Relaxed structures: Pm-3m K3OI(100) on I-42d AgAlTe2(110)

6 cells of K3OI(100) on 3 of AgAlTe2(110), with [011] along [1-11]; the film is strained by +2.0% and −4.4% in the plane and +0.7% along its normal. The learned potential PET-MAD placed the film on the substrate, for up to three pairs of terminations. DFT then relaxed up to 6 Å on each side of the interface, with the rest of the substrate held and the rest of the film rigid, and the same atoms of each slab alone.

The interface (27 Ag, 27 Al, 24 I, 72 K, 24 O and 54 Te atoms), relaxed in r2SCAN+rVV10:
228
Lattice="7.5008 0 0 1.0634 21.5621 0 0 0 53.76" pbc="T T F"
Te 0.201 2.845 6.997
Te 5.556 10.032 6.997
Te 3.41 17.22 6.997
Te 2.62 6.29 7.644
Te 7.975 13.478 7.644
Te 5.829 20.665 7.644
Ag 7.16 0.499 8.265
Al 2.142 3.804 8.259
Ag 5.014 7.686 8.265
Al 7.497 10.992 8.259
Ag 2.868 14.873 8.265
Al 5.352 18.179 8.259
Ag 6.844 3.458 9.546
Ag 4.699 10.646 9.546
Ag 2.553 17.833 9.546
Te 3.977 2.705 9.735
Te 1.831 9.892 9.735
Te 7.186 17.08 9.735
Al 3.734 0.082 9.823
Al 1.588 7.269 9.823
Al 6.943 14.456 9.823
Te 6.652 6.293 9.97
Te 4.506 13.481 9.97
Te 2.36 20.668 9.97
Al 0 0 12.049
Ag 2.678 3.594 12.049
Te 2.865 6.362 11.958
Al 5.355 7.187 12.049
Ag 0.532 10.781 12.049
Te 0.719 13.549 11.958
Al 3.209 14.375 12.049
Ag 5.887 17.968 12.049
Te 6.074 20.736 11.958
Te 7.579 2.622 12.14
Te 5.434 9.81 12.14
Te 3.288 16.997 12.14
Te 6.507 6.216 14.199
Te 4.361 13.403 14.199
Te 2.215 20.591 14.199
Ag 3.75 0 14.29
Al 6.428 3.594 14.29
Ag 1.605 7.187 14.29
Al 4.282 10.781 14.29
Ag 6.96 14.375 14.29
Al 2.136 17.968 14.29
Te 3.938 2.768 14.381
Te 1.792 9.956 14.381
Te 7.147 17.143 14.381
Te 0.187 2.768 16.439
Te 5.542 9.956 16.439
Te 3.396 17.143 16.439
Ag 0 0 16.53
Al 2.678 3.594 16.53
Ag 5.355 7.187 16.53
Al 0.532 10.781 16.53
Ag 3.209 14.375 16.53
Al 5.887 17.968 16.53
Te 2.756 6.216 16.621
Te 8.111 13.403 16.621
Te 5.965 20.591 16.621
Te 3.829 2.622 18.68
Te 1.683 9.81 18.68
Te 7.038 16.997 18.68
Al 3.75 0 18.771
Ag 6.428 3.594 18.771
Al 1.605 7.187 18.771
Ag 4.282 10.781 18.771
Al 6.96 14.375 18.771
Ag 2.136 17.968 18.771
Te 6.615 6.362 18.862
Te 4.469 13.549 18.862
Te 2.324 20.736 18.862
Te 2.837 6.327 20.926
Te 0.826 13.492 20.871
Te 6.08 20.728 20.873
Al 7.47 0.08 20.955
Al 3.269 14.421 20.979
Te 7.505 2.692 21.147
Ag 2.689 3.529 21.087
Al 5.339 7.155 21.057
Te 5.562 9.771 21.058
Te 3.295 17.046 21.079
Ag 5.944 17.927 21.074
Ag 0.709 10.686 21.185
Te 4.717 13.358 22.897
Te 2.162 20.655 23.118
Al 6.171 3.567 23.25
Ag 1.488 7.088 23.224
Al 2.006 18.021 23.162
Al 4.498 10.713 23.254
Te 6.297 6.204 23.35
Ag 7.452 14.189 23.397
Te 7.121 17.028 23.427
Te 3.755 2.544 23.475
Te 2.032 9.884 23.485
Ag 4.999 21.223 23.456
Ag 2.8 14.848 24.2
Al 5.412 18.829 24.331
Ag 6.565 0.025 24.698
Te 3.37 17.358 25.277
Te 7.408 2.69 25.379
Te 5.899 10.108 25.371
Al 2.503 3.526 25.674
Te 2.348 6.126 25.689
Al 1.025 10.86 25.747
Te 1.074 13.479 25.81
Ag 5.204 6.45 25.941
K 5.033 13.358 26.246
Te 5.771 20.514 26.368
K 1.836 0.496 27.064
O 2.907 2.834 27.177
O 1.421 10.223 27.264
K 7.5 8.151 27.609
K 3.647 8.868 27.588
K 5.112 1.708 27.837
K 7.426 4.894 27.949
K 8.292 19.176 27.962
O 5.556 6.554 28.118
K 7.34 15.87 28.065
K 3.223 15.046 28.266
O 6.041 20.654 28.438
K 3.676 4.95 28.496
O 5.618 14.079 28.51
K 4.198 18.477 28.503
K 7.176 12.109 28.57
O 2.038 17.236 28.677
I 2.346 21.064 30.805
I 1.605 6.538 30.909
K 5.46 6.704 30.872
I 5.31 3.081 31.037
I 5.522 10.126 30.997
K 5.493 13.883 31.001
K 6.09 20.88 30.975
K 1.826 10.203 31.1
I 1.801 13.637 31.143
K 1.976 17.243 31.114
K 1.492 2.92 31.158
I 5.894 17.386 31.233
K 3.212 1.187 33.655
K 6.962 1.187 33.655
O 1.425 2.984 33.655
K 3.389 4.781 33.655
K 7.139 4.781 33.655
O 5.353 6.578 33.655
K 3.566 8.375 33.655
K 7.317 8.375 33.655
O 1.78 10.172 33.655
K 3.743 11.968 33.655
K 7.494 11.968 33.655
O 5.707 13.765 33.655
K 3.921 15.562 33.655
K 7.671 15.562 33.655
O 2.134 17.359 33.655
K 4.098 19.156 33.655
K 7.848 19.156 33.655
O 6.062 20.953 33.655
K 1.425 2.984 36.303
I 5.176 2.984 36.303
I 1.602 6.578 36.303
K 5.353 6.578 36.303
K 1.78 10.172 36.303
I 5.53 10.172 36.303
I 1.957 13.765 36.303
K 5.707 13.765 36.303
K 2.134 17.359 36.303
I 5.884 17.359 36.303
I 2.311 20.953 36.303
K 6.062 20.953 36.303
K 3.212 1.187 38.952
K 6.962 1.187 38.952
O 1.425 2.984 38.952
K 3.389 4.781 38.952
K 7.139 4.781 38.952
O 5.353 6.578 38.952
K 3.566 8.375 38.952
K 7.317 8.375 38.952
O 1.78 10.172 38.952
K 3.743 11.968 38.952
K 7.494 11.968 38.952
O 5.707 13.765 38.952
K 3.921 15.562 38.952
K 7.671 15.562 38.952
O 2.134 17.359 38.952
K 4.098 19.156 38.952
K 7.848 19.156 38.952
O 6.062 20.953 38.952
K 1.425 2.984 41.6
I 5.176 2.984 41.6
I 1.602 6.578 41.6
K 5.353 6.578 41.6
K 1.78 10.172 41.6
I 5.53 10.172 41.6
I 1.957 13.765 41.6
K 5.707 13.765 41.6
K 2.134 17.359 41.6
I 5.884 17.359 41.6
I 2.311 20.953 41.6
K 6.062 20.953 41.6
K 3.206 1.178 44.209
K 6.973 1.189 44.219
K 3.399 4.782 44.219
K 7.133 4.771 44.209
K 3.56 8.365 44.209
K 7.327 8.376 44.219
K 3.754 11.97 44.219
K 7.488 11.959 44.209
K 3.915 15.552 44.209
K 7.681 15.563 44.219
K 7.842 19.146 44.209
K 4.108 19.157 44.219
O 1.43 2.984 44.271
O 5.357 6.578 44.271
O 1.784 10.171 44.271
O 5.712 13.765 44.271
O 2.139 17.359 44.271
O 6.066 20.953 44.271
I 5.179 2.981 46.747
I 1.605 6.574 46.747
I 5.533 10.168 46.747
I 1.96 13.762 46.747
I 5.887 17.355 46.747
I 2.314 20.949 46.747
K 1.428 2.978 46.815
K 5.356 6.572 46.815
K 1.782 10.165 46.815
K 5.71 13.759 46.815
K 2.137 17.353 46.815
K 6.065 20.947 46.815

The strained slab of Pm-3m K3OI(100) alone (24 I, 72 K and 24 O atoms), relaxed in r2SCAN+rVV10:
120
Lattice="7.5008 0 0 1.0634 21.5621 0 0 0 32" pbc="T T F"
K 3.187 1.186 6.664
K 7.114 4.78 6.664
K 3.541 8.373 6.664
K 7.469 11.967 6.664
K 3.895 15.561 6.664
K 7.823 19.154 6.664
K 6.947 1.19 6.898
K 3.373 4.783 6.898
K 7.301 8.377 6.898
K 3.728 11.971 6.898
K 7.655 15.564 6.898
K 4.082 19.158 6.898
O 1.407 2.99 6.961
O 5.334 6.583 6.961
O 1.761 10.177 6.961
O 5.689 13.771 6.961
O 2.116 17.364 6.961
O 6.043 20.958 6.961
K 1.403 2.992 9.53
I 5.157 2.991 9.476
I 1.584 6.585 9.476
K 5.331 6.585 9.53
K 1.758 10.179 9.53
I 5.512 10.179 9.476
I 1.939 13.772 9.476
K 5.685 13.773 9.53
K 2.112 17.366 9.53
I 5.866 17.366 9.476
I 2.293 20.96 9.476
K 6.04 20.96 9.53
K 3.192 1.2 12.162
K 6.942 1.2 12.162
O 1.405 2.997 12.162
K 3.369 4.794 12.162
K 7.12 4.794 12.162
O 5.333 6.59 12.162
K 3.547 8.387 12.162
K 7.297 8.387 12.162
O 1.76 10.184 12.162
K 3.724 11.981 12.162
K 7.474 11.981 12.162
O 5.688 13.778 12.162
K 3.901 15.575 12.162
K 7.651 15.575 12.162
O 2.114 17.371 12.162
K 4.078 19.168 12.162
K 7.829 19.168 12.162
O 6.042 20.965 12.162
K 1.405 2.997 14.81
I 5.156 2.997 14.81
I 1.583 6.59 14.81
K 5.333 6.59 14.81
K 1.76 10.184 14.81
I 5.51 10.184 14.81
I 1.937 13.778 14.81
K 5.688 13.778 14.81
K 2.114 17.371 14.81
I 5.865 17.371 14.81
I 2.292 20.965 14.81
K 6.042 20.965 14.81
K 3.192 1.2 17.459
K 6.942 1.2 17.459
O 1.405 2.997 17.459
K 3.369 4.794 17.459
K 7.12 4.794 17.459
O 5.333 6.59 17.459
K 3.547 8.387 17.459
K 7.297 8.387 17.459
O 1.76 10.184 17.459
K 3.724 11.981 17.459
K 7.474 11.981 17.459
O 5.688 13.778 17.459
K 3.901 15.575 17.459
K 7.651 15.575 17.459
O 2.114 17.371 17.459
K 4.078 19.168 17.459
K 7.829 19.168 17.459
O 6.042 20.965 17.459
K 1.405 2.997 20.107
I 5.156 2.997 20.107
I 1.583 6.59 20.107
K 5.333 6.59 20.107
K 1.76 10.184 20.107
I 5.51 10.184 20.107
I 1.937 13.778 20.107
K 5.688 13.778 20.107
K 2.114 17.371 20.107
I 5.865 17.371 20.107
I 2.292 20.965 20.107
K 6.042 20.965 20.107
K 3.186 1.19 22.716
K 6.953 1.201 22.726
K 3.38 4.795 22.726
K 7.114 4.784 22.716
K 3.541 8.377 22.716
K 7.307 8.389 22.726
K 3.734 11.982 22.726
K 7.468 11.971 22.716
K 3.895 15.565 22.716
K 7.662 15.576 22.726
K 4.089 19.17 22.726
K 7.823 19.159 22.716
O 1.41 2.997 22.779
O 5.338 6.59 22.779
O 1.765 10.184 22.779
O 5.692 13.778 22.779
O 2.119 17.371 22.779
O 6.047 20.965 22.779
K 1.408 2.991 25.322
I 5.159 2.993 25.254
I 1.586 6.587 25.254
K 5.336 6.584 25.322
K 1.763 10.178 25.322
I 5.513 10.181 25.254
I 1.94 13.774 25.254
K 5.691 13.772 25.322
K 2.117 17.365 25.322
I 5.868 17.368 25.254
I 2.295 20.962 25.254
K 6.045 20.959 25.322

The interface (27 Ag, 27 Al, 24 I, 72 K, 24 O and 54 Te atoms), relaxed in r2SCAN+rVV10:
228
Lattice="7.5008 0 0 1.0634 21.5621 0 0 0 53.76" pbc="T T F"
Te 0.201 2.845 6.548
Te 5.556 10.032 6.548
Te 3.41 17.22 6.548
Te 2.62 6.29 7.195
Te 7.975 13.478 7.195
Te 5.829 20.665 7.195
Ag 7.16 0.499 7.816
Al 2.142 3.804 7.81
Ag 5.014 7.686 7.816
Al 7.497 10.992 7.81
Ag 2.868 14.873 7.816
Al 5.352 18.179 7.81
Ag 6.844 3.458 9.097
Ag 4.699 10.646 9.097
Ag 2.553 17.833 9.097
Te 3.977 2.705 9.285
Te 1.831 9.892 9.285
Te 7.186 17.08 9.285
Al 3.734 0.082 9.373
Al 1.588 7.269 9.373
Al 6.943 14.456 9.373
Te 6.652 6.293 9.521
Te 4.506 13.481 9.521
Te 2.36 20.668 9.521
Te 2.865 6.362 11.509
Te 0.719 13.549 11.509
Te 6.074 20.736 11.509
Al 0 0 11.6
Ag 2.678 3.594 11.6
Al 5.355 7.187 11.6
Ag 0.532 10.781 11.6
Al 3.209 14.375 11.6
Ag 5.887 17.968 11.6
Te 7.579 2.622 11.691
Te 5.434 9.81 11.691
Te 3.288 16.997 11.691
Te 6.507 6.216 13.75
Te 4.361 13.403 13.75
Te 2.215 20.591 13.75
Ag 3.75 0 13.841
Al 6.428 3.594 13.841
Ag 1.605 7.187 13.841
Al 4.282 10.781 13.841
Ag 6.96 14.375 13.841
Al 2.136 17.968 13.841
Te 3.938 2.768 13.931
Te 1.792 9.956 13.931
Te 7.147 17.143 13.931
Te 0.187 2.768 15.99
Te 5.542 9.956 15.99
Te 3.396 17.143 15.99
Ag 0 0 16.081
Al 2.678 3.594 16.081
Ag 5.355 7.187 16.081
Al 0.532 10.781 16.081
Ag 3.209 14.375 16.081
Al 5.887 17.968 16.081
Te 2.756 6.216 16.172
Te 8.111 13.403 16.172
Te 5.965 20.591 16.172
Te 3.829 2.622 18.231
Te 1.683 9.81 18.231
Te 7.038 16.997 18.231
Al 3.75 0 18.322
Ag 6.428 3.594 18.322
Al 1.605 7.187 18.322
Ag 4.282 10.781 18.322
Al 6.96 14.375 18.322
Ag 2.136 17.968 18.322
Te 6.615 6.362 18.413
Te 4.469 13.549 18.413
Te 2.324 20.736 18.413
Te 6.103 20.679 20.446
Al 0.012 0.013 20.546
Te 2.886 6.339 20.463
Al 5.372 7.207 20.548
Te 0.739 13.525 20.483
Ag 2.688 3.556 20.614
Ag 0.538 10.727 20.619
Al 3.23 14.382 20.558
Ag 5.909 17.881 20.642
Te 7.56 2.632 20.652
Te 5.391 9.823 20.676
Te 3.262 17.003 20.665
Te 6.524 6.19 22.668
Te 4.418 13.364 22.664
Te 2.237 20.562 22.659
Al 6.33 3.56 22.794
Al 4.131 10.735 22.814
Al 2.028 17.938 22.802
Te 3.927 2.496 22.861
Te 1.705 9.727 22.944
Te 7.12 16.89 22.943
Ag 1.805 6.734 23.005
Ag 5.041 21.089 22.986
Ag 7.233 13.882 23.09
Al 2.314 4.058 24.15
Al 7.578 11.342 24.209
Al 5.508 18.519 24.184
Ag 6.967 0.246 24.398
Ag 4.821 7.481 24.391
Ag 2.723 14.628 24.401
Te 7.611 2.895 24.96
Te 5.379 10.13 25.023
Te 3.32 17.295 24.977
Te 2.737 6.149 25.509
Te 5.886 20.616 25.539
Te 0.673 13.368 25.639
K 3.064 18.726 28.531
I 2.115 0.765 28.632
K 5.933 0.762 28.567
K 2.262 4.338 28.594
K 6.226 7.941 28.572
K 2.71 11.546 28.553
K 6.603 15.079 28.571
I 6.025 4.359 28.696
I 2.912 15.124 28.688
I 2.5 8.02 28.802
I 6.415 11.489 28.816
I 6.839 18.634 28.764
K 4.096 2.533 31.127
K 0.904 13.321 31.139
K 1.254 20.498 31.145
K 5.001 20.511 31.143
O 5.898 0.741 31.155
K 0.347 2.54 31.172
O 2.307 4.332 31.175
K 0.52 6.132 31.151
K 4.277 6.13 31.182
O 6.243 7.926 31.173
K 0.709 9.738 31.215
K 4.462 9.731 31.2
O 2.685 11.536 31.175
K 4.644 13.328 31.197
O 6.621 15.11 31.176
K 1.112 16.889 31.18
K 4.843 16.916 31.159
O 3.053 18.713 31.156
I 2.15 0.74 33.816
K 5.9 0.74 33.816
K 2.327 4.334 33.816
I 6.077 4.334 33.816
I 2.504 7.928 33.816
K 6.255 7.928 33.816
K 2.682 11.521 33.816
I 6.432 11.521 33.816
I 2.859 15.115 33.816
K 6.609 15.115 33.816
K 3.036 18.709 33.816
I 6.786 18.709 33.816
O 5.9 0.74 36.465
K 0.363 2.537 36.465
K 4.114 2.537 36.465
O 2.327 4.334 36.465
K 0.54 6.131 36.465
K 4.291 6.131 36.465
O 6.255 7.928 36.465
K 0.718 9.725 36.465
K 4.468 9.725 36.465
O 2.682 11.521 36.465
K 0.895 13.318 36.465
K 4.645 13.318 36.465
O 6.609 15.115 36.465
K 1.072 16.912 36.465
K 4.822 16.912 36.465
O 3.036 18.709 36.465
K 1.249 20.506 36.465
K 5 20.506 36.465
I 2.15 0.74 39.113
K 5.9 0.74 39.113
K 2.327 4.334 39.113
I 6.077 4.334 39.113
I 2.504 7.928 39.113
K 6.255 7.928 39.113
K 2.682 11.521 39.113
I 6.432 11.521 39.113
I 2.859 15.115 39.113
K 6.609 15.115 39.113
K 3.036 18.709 39.113
I 6.786 18.709 39.113
O 5.9 0.74 41.762
K 0.363 2.537 41.762
K 4.114 2.537 41.762
O 2.327 4.334 41.762
K 0.54 6.131 41.762
K 4.291 6.131 41.762
O 6.255 7.928 41.762
K 0.718 9.725 41.762
K 4.468 9.725 41.762
O 2.682 11.521 41.762
K 0.895 13.318 41.762
K 4.645 13.318 41.762
O 6.609 15.115 41.762
K 1.072 16.912 41.762
K 4.822 16.912 41.762
O 3.036 18.709 41.762
K 1.249 20.506 41.762
K 5 20.506 41.762
I 2.154 0.735 44.443
K 5.899 0.733 44.378
K 2.326 4.327 44.378
I 6.081 4.329 44.443
I 2.508 7.923 44.443
K 6.253 7.92 44.378
K 2.68 11.514 44.378
I 6.436 11.516 44.443
I 2.863 15.11 44.443
K 6.608 15.108 44.378
K 3.035 18.701 44.378
I 6.79 18.704 44.443
O 5.904 0.733 46.973
K 0.374 2.526 47.025
O 2.331 4.326 46.973
K 4.301 6.12 47.025
O 6.258 7.92 46.973
K 0.728 9.714 47.025
O 2.685 11.514 46.973
K 4.656 13.307 47.025
O 6.613 15.107 46.973
K 1.083 16.901 47.025
O 3.04 18.701 46.973
K 5.01 20.495 47.025
K 4.107 2.522 47.246
K 0.534 6.115 47.246
K 4.461 9.709 47.246
K 0.888 13.303 47.246
K 4.816 16.896 47.246
K 1.243 20.49 47.246

The strained slab of Pm-3m K3OI(100) alone (24 I, 72 K and 24 O atoms), relaxed in r2SCAN+rVV10:
120
Lattice="7.5008 0 0 1.0634 21.5621 0 0 0 32" pbc="T T F"
I 2.152 0.72 6.703
K 5.903 0.72 6.702
K 2.33 4.313 6.702
I 6.08 4.314 6.703
I 2.507 7.908 6.703
K 6.257 7.907 6.702
K 2.684 11.501 6.702
I 6.435 11.501 6.703
I 2.861 15.095 6.703
K 6.612 15.094 6.702
K 3.038 18.688 6.702
I 6.789 18.689 6.703
O 5.903 0.722 9.229
O 2.33 4.315 9.229
O 6.257 7.909 9.229
O 2.684 11.503 9.229
O 6.612 15.096 9.229
O 3.039 18.69 9.229
K 0.366 2.518 9.257
K 4.113 2.516 9.273
K 0.54 6.109 9.273
K 4.294 6.112 9.257
K 0.721 9.706 9.257
K 4.468 9.703 9.273
K 0.895 13.297 9.273
K 4.648 13.299 9.257
K 1.075 16.893 9.257
K 4.822 16.89 9.273
K 1.249 20.484 9.273
K 5.003 20.487 9.257
I 2.151 0.724 11.886
K 5.901 0.724 11.886
K 2.328 4.317 11.886
I 6.078 4.317 11.886
I 2.505 7.911 11.886
K 6.255 7.911 11.886
K 2.682 11.505 11.886
I 6.433 11.505 11.886
I 2.859 15.098 11.886
K 6.61 15.098 11.886
K 3.037 18.692 11.886
I 6.787 18.692 11.886
O 5.901 0.724 14.534
K 0.364 2.521 14.534
K 4.114 2.521 14.534
O 2.328 4.317 14.534
K 0.541 6.114 14.534
K 4.292 6.114 14.534
O 6.255 7.911 14.534
K 0.719 9.708 14.534
K 4.469 9.708 14.534
O 2.682 11.505 14.534
K 0.896 13.302 14.534
K 4.646 13.302 14.534
O 6.61 15.098 14.534
K 1.073 16.895 14.534
K 4.823 16.895 14.534
O 3.037 18.692 14.534
K 1.25 20.489 14.534
K 5.001 20.489 14.534
I 2.151 0.724 17.183
K 5.901 0.724 17.183
K 2.328 4.317 17.183
I 6.078 4.317 17.183
I 2.505 7.911 17.183
K 6.255 7.911 17.183
K 2.682 11.505 17.183
I 6.433 11.505 17.183
I 2.859 15.098 17.183
K 6.61 15.098 17.183
K 3.037 18.692 17.183
I 6.787 18.692 17.183
O 5.901 0.724 19.831
K 0.364 2.521 19.831
K 4.114 2.521 19.831
O 2.328 4.317 19.831
K 0.541 6.114 19.831
K 4.292 6.114 19.831
O 6.255 7.911 19.831
K 0.719 9.708 19.831
K 4.469 9.708 19.831
O 2.682 11.505 19.831
K 0.896 13.302 19.831
K 4.646 13.302 19.831
O 6.61 15.098 19.831
K 1.073 16.895 19.831
K 4.823 16.895 19.831
O 3.037 18.692 19.831
K 1.25 20.489 19.831
K 5.001 20.489 19.831
K 5.9 0.717 22.448
K 2.327 4.31 22.448
K 6.254 7.904 22.448
K 2.681 11.498 22.448
K 6.609 15.091 22.448
K 3.035 18.685 22.448
I 2.155 0.719 22.513
I 6.082 4.312 22.513
I 2.509 7.906 22.513
I 6.437 11.5 22.513
I 2.863 15.093 22.513
I 6.791 18.687 22.513
O 5.905 0.716 25.043
O 2.332 4.31 25.043
O 6.259 7.903 25.043
O 2.686 11.497 25.043
O 6.614 15.091 25.043
O 3.041 18.684 25.043
K 0.374 2.51 25.095
K 4.302 6.103 25.095
K 0.729 9.697 25.095
K 4.657 13.291 25.095
K 1.083 16.884 25.095
K 5.011 20.478 25.095
K 4.108 2.505 25.315
K 0.534 6.099 25.315
K 4.462 9.692 25.315
K 0.889 13.286 25.315
K 4.817 16.88 25.315
K 1.243 20.473 25.315
